Relaxed structures from a DFT study of H at the Σ7 (321)[-111] symmetric tilt grain boundary in bcc Mo

They can include metastable forms and reference structures, such as a clean host or a free molecule. Learned potentials proposed many of the starting structures, and made any amorphous part.

A periodic cell (HMo150), relaxed in r2SCAN with the first 20 atoms held:
151
Lattice="7.2764 6.8065 0 -6.3669 6.8065 0 0 0 25.7458" pbc="T T T"
Mo -0.894 1.156 0.536
Mo -4.533 7.961 0.536
Mo -1.804 7.962 0.536
Mo 0.925 7.962 0.536
Mo 3.654 7.962 0.536
Mo -1.869 3.673 0.943
Mo 0.859 3.672 0.943
Mo 3.588 3.673 0.943
Mo -0.05 10.479 0.943
Mo 2.678 10.479 0.943
Mo 0.036 1.312 23.963
Mo -3.602 8.119 23.963
Mo -0.873 8.119 23.963
Mo 1.855 8.119 23.963
Mo 4.584 8.119 23.963
Mo -2.767 5.698 24.999
Mo -0.039 5.698 24.999
Mo 2.69 5.698 24.999
Mo 5.419 5.698 24.999
Mo 1.78 12.504 24.999
Mo -5.471 6 2.042
Mo -2.742 5.999 2.042
Mo -0.014 5.999 2.042
Mo 2.715 5.999 2.042
Mo 5.443 5.999 2.042
Mo -0.018 1.688 2.895
Mo -3.656 8.495 2.895
Mo -0.927 8.495 2.895
Mo 1.801 8.495 2.896
Mo 4.53 8.495 2.896
Mo -3.646 4.074 3.634
Mo -0.917 4.074 3.634
Mo 1.812 4.074 3.634
Mo -1.826 10.881 3.634
Mo 0.902 10.881 3.633
Mo -4.574 6.51 4.535
Mo -1.845 6.509 4.535
Mo 0.884 6.509 4.535
Mo 3.612 6.51 4.535
Mo 6.341 6.51 4.535
Mo -1.843 2.145 5.37
Mo 0.886 2.145 5.37
Mo -2.752 8.951 5.369
Mo -0.024 8.951 5.37
Mo 2.704 8.952 5.37
Mo -2.743 4.563 6.189
Mo -0.014 4.563 6.188
Mo 2.715 4.563 6.187
Mo -0.923 11.37 6.188
Mo 1.805 11.37 6.189
Mo -0.018 0.199 7.046
Mo -3.655 7.005 7.046
Mo -0.926 7.006 7.044
Mo 1.801 7.006 7.045
Mo 4.529 7.006 7.046
Mo -0.927 2.626 7.913
Mo 1.802 2.625 7.911
Mo -1.836 9.432 7.912
Mo 0.891 9.433 7.913
Mo 3.619 9.433 7.913
Mo -4.558 5.04 8.697
Mo -1.83 5.038 8.698
Mo 0.898 5.039 8.695
Mo 3.627 5.039 8.694
Mo -0.011 11.846 8.696
Mo -5.462 7.502 9.556
Mo -2.729 7.5 9.555
Mo -0.006 7.501 9.558
Mo 2.721 7.503 9.559
Mo 5.448 7.505 9.557
Mo -2.734 3.077 10.514
Mo 0 3.075 10.513
Mo 2.734 3.081 10.512
Mo -0.908 9.887 10.519
Mo 1.815 9.885 10.519
Mo -3.676 5.48 11.099
Mo -0.95 5.482 11.094
Mo 1.776 5.486 11.091
Mo 4.505 5.488 11.09
Mo 0.871 12.291 11.092
Mo -0.915 1.103 12.088
Mo -4.469 7.925 12.083
Mo -1.774 7.927 12.117
Mo 0.94 7.924 12.116
Mo 3.655 7.922 12.118
Mo -2.753 5.688 13.419
Mo -0.021 5.685 13.413
Mo 2.706 5.671 13.411
Mo 5.424 5.674 13.413
Mo 1.785 12.488 13.423
H 0.554 1.214 13.497
Mo -1.804 3.175 13.8
Mo 0.944 3.177 13.818
Mo -2.681 9.96 13.808
Mo 0.043 9.968 13.804
Mo 2.764 9.986 13.792
Mo -4.501 7.628 14.948
Mo -1.796 7.639 14.924
Mo 0.924 7.64 14.914
Mo 3.643 7.634 14.915
Mo 6.36 7.63 14.934
Mo -3.623 5.133 15.774
Mo -0.896 5.137 15.771
Mo 1.831 5.135 15.772
Mo 4.558 5.136 15.772
Mo 0.922 11.939 15.774
Mo 0.004 2.75 16.514
Mo 2.735 2.751 16.517
Mo -0.905 9.556 16.513
Mo 1.822 9.556 16.509
Mo 4.548 9.556 16.504
Mo -5.437 7.116 17.419
Mo -2.704 7.115 17.418
Mo 0.024 7.116 17.414
Mo 2.75 7.118 17.411
Mo 5.477 7.117 17.416
Mo -1.799 4.673 18.249
Mo 0.93 4.675 18.249
Mo 3.657 4.673 18.25
Mo 0.018 11.479 18.251
Mo 2.748 11.479 18.25
Mo -0.901 2.253 19.067
Mo 1.829 2.252 19.069
Mo -1.809 9.058 19.067
Mo 0.92 9.058 19.067
Mo 3.648 9.059 19.066
Mo -3.624 6.614 19.926
Mo -0.894 6.613 19.927
Mo 1.833 6.614 19.926
Mo 4.56 6.614 19.925
Mo 0.922 13.42 19.927
Mo -2.713 4.183 20.793
Mo 0.015 4.183 20.794
Mo 2.744 4.182 20.794
Mo -0.894 10.989 20.794
Mo 1.834 10.989 20.794
Mo 0.916 1.772 21.575
Mo -2.722 8.578 21.575
Mo 0.007 8.579 21.575
Mo 2.735 8.579 21.575
Mo 5.463 8.579 21.574
Mo -4.546 6.106 22.437
Mo -1.817 6.106 22.437
Mo 0.911 6.106 22.438
Mo 3.639 6.106 22.437
Mo 6.368 6.106 22.437
Mo -0.917 3.728 23.407
Mo 1.812 3.728 23.408
Mo -1.826 10.535 23.408
Mo 0.902 10.534 23.407
Mo 3.631 10.534 23.408

A periodic cell (HMo149), relaxed in r2SCAN with the first 20 atoms held:
150
Lattice="7.2764 6.8065 0 -6.3669 6.8065 0 0 0 25.7458" pbc="T T T"
Mo -0.894 1.156 0.536
Mo -4.533 7.961 0.536
Mo -1.804 7.962 0.536
Mo 0.925 7.962 0.536
Mo 3.654 7.962 0.536
Mo -1.869 3.673 0.943
Mo 0.859 3.672 0.943
Mo 3.588 3.673 0.943
Mo -0.05 10.479 0.943
Mo 2.678 10.479 0.943
Mo 0.036 1.312 23.963
Mo -3.602 8.119 23.963
Mo -0.873 8.119 23.963
Mo 1.855 8.119 23.963
Mo 4.584 8.119 23.963
Mo -2.767 5.698 24.999
Mo -0.039 5.698 24.999
Mo 2.69 5.698 24.999
Mo 5.419 5.698 24.999
Mo 1.78 12.504 24.999
Mo -5.474 6.012 2.053
Mo -2.744 6.013 2.052
Mo -0.016 6.011 2.051
Mo 2.713 6.012 2.054
Mo 5.44 6.01 2.054
Mo -0.019 1.709 2.904
Mo -3.658 8.514 2.905
Mo -0.928 8.514 2.907
Mo 1.801 8.514 2.906
Mo 4.529 8.516 2.905
Mo -0.916 4.099 3.648
Mo 1.814 4.096 3.643
Mo -3.645 4.098 3.651
Mo -1.828 10.904 3.654
Mo 0.903 10.903 3.652
Mo -1.843 6.54 4.55
Mo -4.572 6.539 4.55
Mo 0.889 6.535 4.557
Mo 3.613 6.539 4.558
Mo 6.341 6.54 4.551
Mo -1.844 2.176 5.391
Mo 0.886 2.187 5.393
Mo -2.75 8.99 5.395
Mo -0.024 8.986 5.393
Mo 2.704 8.986 5.391
Mo -2.74 4.6 6.21
Mo -0.006 4.605 6.205
Mo 2.732 4.605 6.228
Mo -0.923 11.408 6.213
Mo 1.797 11.41 6.217
Mo -0.011 0.247 7.057
Mo 4.532 7.048 7.072
Mo -3.651 7.052 7.062
Mo -0.925 7.057 7.07
Mo 1.808 7.053 7.075
Mo -0.936 2.658 7.946
Mo 1.807 2.679 7.943
Mo 3.621 9.483 7.938
Mo -1.834 9.495 7.963
Mo 0.894 9.48 7.958
Mo -4.563 5.089 8.716
Mo -1.822 5.081 8.71
Mo 0.908 5.076 8.706
Mo -0.037 11.911 8.716
Mo 3.643 5.085 8.768
Mo 2.759 7.546 9.582
Mo -5.45 7.579 9.572
Mo -2.728 7.577 9.58
Mo -0.004 7.574 9.583
Mo 5.458 7.557 9.586
Mo -2.728 3.124 10.563
Mo 0.019 3.14 10.556
Mo 2.754 3.163 10.59
Mo 1.818 9.936 10.559
Mo -0.937 9.977 10.657
Mo -3.681 5.544 11.073
Mo -0.939 5.55 11.072
Mo 1.804 5.551 11.056
Mo 0.806 12.366 11.076
H -0.965 11.772 11.303
Mo -0.875 1.142 12.114
Mo -4.515 7.917 12.132
Mo -1.786 7.921 12.138
Mo 0.969 7.921 12.118
Mo 3.701 7.91 12.11
Mo 5.4 5.539 13.194
Mo 2.749 5.599 13.322
Mo -2.733 5.611 13.379
Mo 0.018 5.62 13.374
Mo 1.801 12.421 13.364
Mo -1.769 3.111 13.823
Mo 0.957 3.101 13.822
Mo -2.698 9.896 13.834
Mo 0.054 9.913 13.797
Mo 2.795 9.902 13.798
Mo 6.36 7.538 14.854
Mo -4.537 7.558 14.899
Mo -1.793 7.569 14.907
Mo 0.941 7.569 14.895
Mo 3.667 7.558 14.877
Mo -3.622 5.085 15.744
Mo -0.885 5.081 15.743
Mo 1.851 5.082 15.727
Mo 4.581 5.075 15.681
Mo 0.904 11.889 15.707
Mo 0.009 2.692 16.487
Mo 2.738 2.696 16.496
Mo -0.899 9.501 16.49
Mo 1.831 9.499 16.485
Mo 4.561 9.497 16.482
Mo -5.437 7.067 17.38
Mo -2.7 7.067 17.394
Mo 0.033 7.065 17.392
Mo 2.766 7.059 17.376
Mo 5.486 7.06 17.37
Mo -1.794 4.628 18.226
Mo 0.937 4.629 18.223
Mo 3.665 4.63 18.218
Mo 0.02 11.437 18.216
Mo 2.748 11.435 18.215
Mo -0.896 2.212 19.043
Mo 1.832 2.212 19.047
Mo -1.804 9.021 19.048
Mo 0.928 9.018 19.044
Mo 3.654 9.017 19.043
Mo -3.622 6.581 19.906
Mo -0.891 6.581 19.908
Mo 1.838 6.581 19.905
Mo 4.566 6.581 19.901
Mo 0.925 13.386 19.903
Mo -2.712 4.157 20.775
Mo 0.019 4.157 20.78
Mo 2.747 4.157 20.775
Mo -0.89 10.963 20.773
Mo 1.837 10.963 20.775
Mo 0.918 1.748 21.562
Mo -2.72 8.556 21.562
Mo 0.01 8.555 21.562
Mo 2.738 8.556 21.561
Mo 5.466 8.554 21.561
Mo -4.545 6.093 22.427
Mo -1.816 6.093 22.429
Mo 0.914 6.093 22.428
Mo 3.642 6.092 22.427
Mo 6.369 6.092 22.427
Mo -0.914 3.721 23.398
Mo 1.814 3.722 23.401
Mo -1.824 10.528 23.398
Mo 0.904 10.528 23.397
Mo 3.633 10.527 23.398

A slab (HMo150), relaxed in r2SCAN with the first 20 atoms held:
151
Lattice="7.2764 6.8065 0 -6.3669 6.8065 0 0 0 37.22" pbc="T T F"
Mo 0.014 1.483 17.141
Mo -3.624 8.29 17.141
Mo -0.895 8.29 17.141
Mo 1.833 8.29 17.141
Mo 4.562 8.29 17.141
Mo -2.746 5.765 18.059
Mo -0.018 5.765 18.059
Mo 2.711 5.765 18.059
Mo 5.44 5.765 18.059
Mo 1.801 12.571 18.059
Mo -0.871 1.008 19.441
Mo -4.51 7.814 19.441
Mo -1.781 7.814 19.441
Mo 0.948 7.814 19.441
Mo 3.676 7.814 19.441
Mo -1.858 3.556 19.504
Mo 0.871 3.555 19.504
Mo 3.599 3.556 19.504
Mo -0.039 10.362 19.504
Mo 2.69 10.362 19.504
Mo -2.735 5.776 6.503
Mo -0.006 5.776 6.503
Mo 2.722 5.776 6.503
Mo 5.451 5.776 6.503
Mo 1.813 12.582 6.503
Mo -1.853 3.376 7.245
Mo 0.876 3.376 7.245
Mo 3.605 3.376 7.245
Mo -0.034 10.183 7.245
Mo 2.695 10.183 7.245
Mo -4.537 7.759 7.954
Mo -1.808 7.759 7.954
Mo 0.92 7.759 7.954
Mo 3.649 7.759 7.954
Mo 6.378 7.759 7.954
Mo -3.6 5.33 8.82
Mo -0.872 5.33 8.82
Mo 1.857 5.33 8.82
Mo 4.586 5.33 8.82
Mo 0.947 12.136 8.82
Mo -2.687 2.898 9.653
Mo 0.041 2.898 9.653
Mo 2.77 2.898 9.653
Mo -0.868 9.705 9.653
Mo 1.861 9.705 9.653
Mo -5.424 7.272 10.5
Mo -2.695 7.272 10.5
Mo 0.034 7.272 10.5
Mo 2.762 7.271 10.5
Mo 5.491 7.271 10.5
Mo -1.807 4.833 11.369
Mo 0.922 4.833 11.369
Mo 3.65 4.833 11.369
Mo 0.012 11.639 11.369
Mo 2.741 11.639 11.369
Mo -0.898 2.403 12.2
Mo 1.83 2.403 12.2
Mo -1.808 9.209 12.2
Mo 0.921 9.21 12.2
Mo 3.649 9.209 12.2
Mo -3.63 6.781 13.039
Mo -0.901 6.781 13.039
Mo 1.827 6.781 13.039
Mo 4.556 6.781 13.039
Mo 0.918 13.587 13.039
Mo -2.714 4.348 13.891
Mo 0.015 4.348 13.891
Mo 2.744 4.348 13.891
Mo -0.895 11.155 13.891
Mo 1.834 11.155 13.891
Mo 0.92 1.928 14.705
Mo -2.718 8.735 14.705
Mo 0.011 8.735 14.705
Mo 2.739 8.735 14.705
Mo 5.468 8.735 14.705
Mo -4.545 6.285 15.542
Mo -1.817 6.285 15.542
Mo 0.912 6.285 15.542
Mo 3.64 6.285 15.543
Mo 6.369 6.285 15.542
Mo -0.895 3.864 16.473
Mo 1.834 3.864 16.473
Mo -1.804 10.671 16.473
Mo 0.924 10.671 16.473
Mo 3.653 10.671 16.473
Mo -2.749 5.81 20.866
Mo -0.02 5.81 20.867
Mo 2.709 5.81 20.869
Mo 5.438 5.808 20.864
Mo 1.797 12.617 20.868
Mo 0.005 1.53 21.752
Mo -3.632 8.337 21.752
Mo -0.904 8.337 21.753
Mo 1.824 8.338 21.752
Mo 4.554 8.337 21.751
Mo -3.628 3.906 22.44
Mo -0.899 3.906 22.44
Mo 1.828 3.904 22.439
Mo -1.809 10.712 22.441
Mo 0.92 10.713 22.44
Mo -4.56 6.331 23.366
Mo -1.832 6.331 23.366
Mo 0.897 6.331 23.366
Mo 3.623 6.329 23.361
Mo 6.352 6.332 23.368
Mo -1.83 1.969 24.19
Mo 0.899 1.97 24.191
Mo -2.74 8.776 24.191
Mo -0.01 8.775 24.191
Mo 2.72 8.776 24.192
Mo -2.732 4.384 25.005
Mo -0.003 4.383 25.006
Mo 2.725 4.385 25.009
Mo -0.914 11.191 25.007
Mo 1.813 11.193 25.005
Mo 0.001 0.009 25.858
Mo -3.644 6.817 25.86
Mo -0.916 6.816 25.857
Mo 1.813 6.815 25.861
Mo 4.546 6.817 25.871
Mo -0.895 2.449 26.722
Mo 1.834 2.451 26.727
Mo -1.804 9.262 26.724
Mo 0.924 9.262 26.725
Mo 3.649 9.263 26.719
Mo -4.52 4.88 27.57
Mo -1.792 4.875 27.566
Mo 0.933 4.879 27.568
Mo 3.66 4.874 27.569
Mo 0.023 11.686 27.57
Mo -5.448 7.312 28.416
Mo -2.705 7.314 28.4
Mo 0.019 7.314 28.406
Mo 2.746 7.314 28.399
Mo 5.451 7.309 28.373
Mo -0.008 2.922 29.277
Mo 2.723 2.928 29.273
Mo -0.918 9.737 29.272
Mo 1.81 9.731 29.271
Mo 4.548 9.722 29.268
Mo -3.692 5.354 29.97
Mo -0.968 5.352 29.973
Mo 1.761 5.36 29.972
Mo 4.496 5.382 29.971
Mo 0.86 12.17 29.963
Mo -4.599 7.74 30.748
Mo 0.882 7.747 30.714
Mo -1.856 7.751 30.72
Mo 3.652 7.761 30.724
Mo 6.341 7.788 30.79
H 0.434 1.012 32.094

A slab (HMo150), relaxed in r2SCAN with the first 20 atoms held:
151
Lattice="7.2764 6.8065 0 -6.3669 6.8065 0 0 0 37.22" pbc="T T F"
Mo 0.014 1.483 17.141
Mo -3.624 8.29 17.141
Mo -0.895 8.29 17.141
Mo 1.833 8.29 17.141
Mo 4.562 8.29 17.141
Mo -2.746 5.765 18.059
Mo -0.018 5.765 18.059
Mo 2.711 5.765 18.059
Mo 5.44 5.765 18.059
Mo 1.801 12.571 18.059
Mo -0.871 1.008 19.441
Mo -4.51 7.814 19.441
Mo -1.781 7.814 19.441
Mo 0.948 7.814 19.441
Mo 3.676 7.814 19.441
Mo -1.858 3.556 19.504
Mo 0.871 3.555 19.504
Mo 3.599 3.556 19.504
Mo -0.039 10.362 19.504
Mo 2.69 10.362 19.504
Mo -2.734 5.774 6.503
Mo -0.005 5.774 6.503
Mo 2.723 5.774 6.503
Mo 5.452 5.774 6.503
Mo 1.814 12.581 6.503
Mo -1.852 3.375 7.245
Mo 0.876 3.375 7.245
Mo 3.605 3.375 7.245
Mo -0.033 10.181 7.245
Mo 2.695 10.181 7.245
Mo -4.537 7.757 7.954
Mo -1.808 7.757 7.954
Mo 0.921 7.757 7.954
Mo 3.649 7.757 7.954
Mo 6.378 7.757 7.954
Mo -3.6 5.328 8.82
Mo -0.872 5.328 8.82
Mo 1.857 5.328 8.82
Mo 4.586 5.328 8.82
Mo 0.947 12.135 8.82
Mo -2.687 2.897 9.653
Mo 0.042 2.897 9.653
Mo 2.77 2.897 9.653
Mo -0.868 9.704 9.653
Mo 1.861 9.704 9.653
Mo -5.423 7.271 10.5
Mo -2.695 7.271 10.5
Mo 0.034 7.271 10.5
Mo 2.763 7.271 10.5
Mo 5.491 7.271 10.5
Mo -1.807 4.832 11.369
Mo 0.922 4.832 11.369
Mo 3.651 4.832 11.369
Mo 0.012 11.638 11.369
Mo 2.741 11.638 11.369
Mo -0.898 2.402 12.2
Mo 1.83 2.402 12.2
Mo -1.808 9.209 12.2
Mo 0.921 9.209 12.2
Mo 3.649 9.209 12.2
Mo -3.63 6.78 13.039
Mo -0.901 6.78 13.039
Mo 1.827 6.78 13.039
Mo 4.556 6.78 13.039
Mo 0.918 13.586 13.039
Mo -2.714 4.348 13.891
Mo 0.015 4.348 13.891
Mo 2.743 4.348 13.891
Mo -0.895 11.154 13.891
Mo 1.834 11.154 13.891
Mo 0.92 1.928 14.705
Mo -2.718 8.734 14.705
Mo 0.011 8.734 14.704
Mo 2.739 8.734 14.704
Mo 5.468 8.734 14.705
Mo -4.546 6.285 15.542
Mo -1.817 6.285 15.542
Mo 0.912 6.285 15.542
Mo 3.64 6.285 15.542
Mo 6.369 6.285 15.542
Mo -0.895 3.864 16.473
Mo 1.834 3.864 16.473
Mo -1.805 10.671 16.473
Mo 0.924 10.671 16.473
Mo 3.653 10.67 16.473
Mo -2.747 5.807 20.863
Mo -0.021 5.809 20.867
Mo 2.71 5.809 20.865
Mo 5.438 5.81 20.866
Mo 1.8 12.616 20.868
Mo 0.007 1.529 21.752
Mo -3.631 8.335 21.751
Mo -0.903 8.335 21.752
Mo 1.826 8.335 21.753
Mo 4.555 8.335 21.753
Mo -3.627 3.903 22.44
Mo -0.897 3.904 22.439
Mo 1.831 3.904 22.439
Mo -1.807 10.71 22.439
Mo 0.921 10.709 22.438
Mo -4.562 6.327 23.361
Mo -1.833 6.329 23.368
Mo 0.899 6.328 23.365
Mo 3.626 6.328 23.365
Mo 6.355 6.329 23.365
Mo -1.827 1.966 24.19
Mo 0.902 1.967 24.192
Mo -2.737 8.773 24.19
Mo -0.009 8.774 24.191
Mo 2.719 8.774 24.19
Mo -2.731 4.382 25.006
Mo -0.005 4.384 25.004
Mo 2.726 4.382 25.004
Mo -0.911 11.187 25.005
Mo 1.817 11.189 25.009
Mo -0.004 0.006 25.861
Mo -3.638 6.814 25.87
Mo -0.907 6.813 25.857
Mo 1.815 6.814 25.859
Mo 4.543 6.813 25.856
Mo -0.894 2.453 26.724
Mo 1.831 2.454 26.718
Mo -1.804 9.253 26.721
Mo 0.926 9.255 26.726
Mo 3.655 9.259 26.723
Mo -4.525 4.871 27.568
Mo -1.795 4.877 27.569
Mo 0.938 4.878 27.569
Mo 3.666 4.873 27.565
Mo 0.024 11.683 27.567
Mo -5.44 7.312 28.398
Mo -2.734 7.306 28.372
Mo 0.011 7.309 28.414
Mo 2.753 7.311 28.399
Mo 5.477 7.312 28.405
Mo -2.736 2.928 29.271
Mo -0.008 2.922 29.27
Mo 2.729 2.913 29.267
Mo -0.917 9.725 29.276
Mo 1.814 9.732 29.272
Mo 4.489 5.349 29.971
Mo -3.689 5.379 29.97
Mo -0.958 5.361 29.962
Mo 1.766 5.351 29.969
Mo 0.852 12.163 29.971
Mo 0.859 7.737 30.746
Mo 3.602 7.749 30.719
Mo 6.34 7.744 30.713
Mo -4.534 7.758 30.724
Mo -1.845 7.786 30.79
H -0.473 7.829 32.091

A slab (HMo150), relaxed in r2SCAN with the first 20 atoms held:
151
Lattice="7.2764 6.8065 0 -6.3669 6.8065 0 0 0 37.22" pbc="T T F"
Mo 0.014 1.483 17.141
Mo -3.624 8.29 17.141
Mo -0.895 8.29 17.141
Mo 1.833 8.29 17.141
Mo 4.562 8.29 17.141
Mo -2.746 5.765 18.059
Mo -0.018 5.765 18.059
Mo 2.711 5.765 18.059
Mo 5.44 5.765 18.059
Mo 1.801 12.571 18.059
Mo -0.871 1.008 19.441
Mo -4.51 7.814 19.441
Mo -1.781 7.814 19.441
Mo 0.948 7.814 19.441
Mo 3.676 7.814 19.441
Mo -1.858 3.556 19.504
Mo 0.871 3.555 19.504
Mo 3.599 3.556 19.504
Mo -0.039 10.362 19.504
Mo 2.69 10.362 19.504
H -0.54 2.237 6.438
Mo -2.735 5.783 6.492
Mo -0.007 5.783 6.507
Mo 2.705 5.764 6.516
Mo 5.46 5.75 6.502
Mo 1.84 12.552 6.494
Mo -1.858 3.407 7.231
Mo 0.899 3.363 7.232
Mo -2.764 10.173 7.247
Mo -0.038 10.177 7.245
Mo 2.698 10.188 7.247
Mo 6.37 7.737 7.918
Mo -4.517 7.735 7.956
Mo -1.803 7.76 7.958
Mo 0.924 7.759 7.959
Mo 3.643 7.757 7.962
Mo -3.601 5.33 8.83
Mo -0.871 5.328 8.817
Mo 1.86 5.33 8.831
Mo 4.59 5.329 8.82
Mo 0.951 12.132 8.82
Mo -2.687 2.901 9.65
Mo 0.045 2.896 9.65
Mo 2.771 2.898 9.656
Mo -0.868 9.706 9.657
Mo 1.859 9.708 9.66
Mo -5.426 7.273 10.496
Mo -2.696 7.271 10.504
Mo 0.032 7.273 10.504
Mo 2.764 7.272 10.499
Mo 5.495 7.27 10.492
Mo -1.806 4.831 11.369
Mo 0.921 4.833 11.369
Mo 3.652 4.833 11.371
Mo 0.013 11.641 11.369
Mo 2.741 11.639 11.371
Mo -0.899 2.401 12.199
Mo 1.83 2.403 12.2
Mo -1.807 9.21 12.203
Mo 0.923 9.208 12.201
Mo 3.652 9.209 12.199
Mo -3.63 6.781 13.039
Mo -0.901 6.78 13.041
Mo 1.828 6.781 13.04
Mo 4.557 6.78 13.038
Mo 0.917 13.588 13.037
Mo -2.714 4.348 13.893
Mo 0.014 4.348 13.892
Mo 2.743 4.347 13.892
Mo -0.894 11.154 13.893
Mo 1.835 11.155 13.892
Mo 0.92 1.928 14.704
Mo -2.718 8.734 14.706
Mo 0.011 8.735 14.706
Mo 2.74 8.734 14.706
Mo 5.469 8.735 14.704
Mo -4.546 6.285 15.543
Mo -1.817 6.285 15.543
Mo 0.912 6.285 15.543
Mo 3.641 6.285 15.543
Mo 6.369 6.285 15.543
Mo -0.895 3.863 16.474
Mo 1.834 3.864 16.474
Mo -1.804 10.67 16.473
Mo 0.924 10.67 16.473
Mo 3.653 10.67 16.474
Mo -2.749 5.81 20.866
Mo -0.02 5.81 20.866
Mo 2.708 5.809 20.866
Mo 5.437 5.81 20.866
Mo 1.799 12.616 20.866
Mo 0.006 1.53 21.752
Mo -3.632 8.337 21.752
Mo -0.904 8.337 21.752
Mo 1.825 8.337 21.752
Mo 4.554 8.337 21.752
Mo -3.628 3.906 22.439
Mo -0.899 3.906 22.439
Mo 1.83 3.906 22.439
Mo -1.808 10.712 22.439
Mo 0.92 10.712 22.439
Mo -4.561 6.331 23.366
Mo -1.832 6.331 23.366
Mo 0.897 6.331 23.366
Mo 3.625 6.331 23.366
Mo 6.354 6.331 23.366
Mo -1.829 1.97 24.19
Mo 0.899 1.97 24.19
Mo -2.739 8.777 24.19
Mo -0.01 8.777 24.19
Mo 2.718 8.777 24.19
Mo -2.733 4.385 25.005
Mo -0.004 4.385 25.005
Mo 2.725 4.385 25.005
Mo -0.913 11.191 25.005
Mo 1.815 11.191 25.005
Mo -0.006 0.01 25.859
Mo -3.644 6.817 25.859
Mo -0.916 6.817 25.859
Mo 1.813 6.817 25.859
Mo 4.542 6.817 25.859
Mo -0.894 2.453 26.721
Mo 1.834 2.453 26.721
Mo -1.804 9.259 26.721
Mo 0.925 9.259 26.721
Mo 3.653 9.259 26.721
Mo -4.523 4.878 27.567
Mo -1.795 4.878 27.567
Mo 0.934 4.878 27.567
Mo 3.663 4.878 27.567
Mo 0.024 11.684 27.567
Mo -5.439 7.313 28.402
Mo -2.71 7.313 28.402
Mo 0.018 7.313 28.402
Mo 2.747 7.313 28.402
Mo 5.476 7.313 28.402
Mo -2.734 2.933 29.27
Mo -0.005 2.933 29.27
Mo 2.723 2.933 29.27
Mo -0.915 9.739 29.27
Mo 1.814 9.739 29.27
Mo -3.694 5.357 29.974
Mo -0.965 5.357 29.974
Mo 1.764 5.357 29.974
Mo 4.492 5.357 29.974
Mo 0.854 12.164 29.974
Mo -4.575 7.756 30.718
Mo -1.846 7.756 30.718
Mo 0.882 7.756 30.718
Mo 3.611 7.756 30.718
Mo 6.34 7.755 30.718
